Relaxed structures from a DFT study of cyclo[CCCCHCH] adsorbed on Sc/Si-terminated ScSi(010) (axes c < a < b)

They can include metastable forms and reference structures, such as a clean host or a free molecule. Learned potentials proposed many of the starting structures, and made any amorphous part.

A slab (C5H2Sc32Si32), relaxed in rev-vdW-DF2 with the first 32 atoms held:
71
Lattice="10.8048 0 0 -0.896 10.7675 0 0 0 25" pbc="T T F"
Sc 0.619 0.673 6
Sc 6.022 0.673 6
Sc 3.096 3.365 6
Sc 8.499 3.365 6
Sc 0.171 6.057 6
Sc 5.574 6.057 6
Sc 2.648 8.749 6
Sc 8.051 8.749 6
Si 3.321 0.673 6.562
Si 8.723 0.673 6.562
Si 0.395 3.365 6.562
Si 5.798 3.365 6.562
Si 2.873 6.057 6.562
Si 8.275 6.057 6.562
Si -0.053 8.749 6.562
Si 5.35 8.749 6.562
Si 4.559 2.019 8.182
Si 9.961 2.019 8.182
Si 1.634 4.711 8.182
Si 7.036 4.711 8.182
Si 4.111 7.403 8.182
Si 9.514 7.403 8.182
Si 1.186 10.095 8.182
Si 6.588 10.095 8.182
Sc 1.858 2.019 8.744
Sc 7.26 2.019 8.744
Sc 4.335 4.711 8.744
Sc 9.738 4.711 8.744
Sc 1.41 7.403 8.744
Sc 6.812 7.403 8.744
Sc 3.887 10.095 8.744
Sc 9.289 10.095 8.744
Sc 4.562 1.968 10.938
Sc 9.949 2.041 10.946
Sc 1.588 4.703 10.935
Sc 7.049 4.692 10.933
Sc 4.102 7.412 10.924
Sc 9.551 7.416 10.929
Sc 1.208 10.089 10.934
Sc 6.592 10.131 10.946
Si 4.266 4.636 11.425
Si 1.851 2.011 11.485
Si 7.246 2.022 11.539
Si 9.727 4.725 11.528
Si 1.425 7.398 11.518
Si 6.861 7.463 11.469
Si 3.912 10.082 11.538
Si 9.292 10.106 11.482
Si 5.564 5.996 12.764
Si 3.08 3.343 13.145
Si 2.655 8.755 13.138
Si 8.085 8.801 13.132
Si 6.025 0.645 13.217
Si 0.618 0.679 13.152
Si 8.49 3.38 13.192
Si 0.185 6.063 13.173
Sc 3.308 0.666 13.591
Sc 8.731 0.679 13.603
Sc 0.397 3.364 13.594
Sc 5.774 3.429 13.619
Sc -0.046 8.763 13.58
Sc 2.968 6.078 13.713
Sc 8.244 6.114 13.697
Sc 5.347 8.509 13.849
C 5.369 6.202 14.64
C 6.645 6.781 15.123
C 4.218 6.83 15.311
C 6.229 7.748 16.091
C 4.809 7.76 16.209
H 6.908 8.386 16.663
H 4.248 8.407 16.888

A slab (C5H2Sc32Si32), relaxed in rev-vdW-DF2 with the first 32 atoms held:
71
Lattice="10.8048 0 0 -0.896 10.7675 0 0 0 25" pbc="T T F"
Sc 0.619 0.673 6
Sc 6.022 0.673 6
Sc 3.096 3.365 6
Sc 8.499 3.365 6
Sc 0.171 6.057 6
Sc 5.574 6.057 6
Sc 2.648 8.749 6
Sc 8.051 8.749 6
Si 3.321 0.673 6.562
Si 8.723 0.673 6.562
Si 0.395 3.365 6.562
Si 5.798 3.365 6.562
Si 2.873 6.057 6.562
Si 8.275 6.057 6.562
Si -0.053 8.749 6.562
Si 5.35 8.749 6.562
Si 4.559 2.019 8.182
Si 9.961 2.019 8.182
Si 1.634 4.711 8.182
Si 7.036 4.711 8.182
Si 4.111 7.403 8.182
Si 9.514 7.403 8.182
Si 1.186 10.095 8.182
Si 6.588 10.095 8.182
Sc 1.858 2.019 8.744
Sc 7.26 2.019 8.744
Sc 4.335 4.711 8.744
Sc 9.738 4.711 8.744
Sc 1.41 7.403 8.744
Sc 6.812 7.403 8.744
Sc 3.887 10.095 8.744
Sc 9.289 10.095 8.744
Sc 9.993 1.986 10.915
Sc 7.003 4.738 10.915
Sc 4.107 7.403 10.942
Sc 1.189 10.089 10.942
Sc 4.528 2.026 10.953
Sc 1.663 4.698 10.953
Sc 9.501 7.428 10.953
Sc 6.6 10.062 10.953
Si 7.189 1.939 11.411
Si 9.807 4.784 11.413
Si 1.864 2.021 11.534
Si 4.327 4.703 11.534
Si 1.401 7.391 11.509
Si 6.816 7.406 11.535
Si 3.894 10.1 11.508
Si 9.285 10.084 11.534
Si 8.497 3.361 12.636
Si 0.664 0.628 13.123
Si 5.527 6.096 13.124
Si 6.042 0.693 13.181
Si 3.095 3.362 13.217
Si 0.149 6.03 13.182
Si 2.648 8.746 13.17
Si 8.05 8.744 13.217
Sc 3.344 0.665 13.606
Sc 2.848 6.059 13.606
Sc -0.047 8.722 13.606
Sc 5.342 8.769 13.606
Sc 8.815 0.852 13.758
Sc 0.215 3.252 13.763
Sc 5.971 3.469 13.76
Sc 8.18 5.865 13.764
C 8.498 3.361 14.475
C 9.39 2.529 15.275
C 7.595 4.177 15.278
C 9.006 2.861 16.609
C 7.961 3.82 16.611
H 9.453 2.439 17.513
H 7.504 4.227 17.516
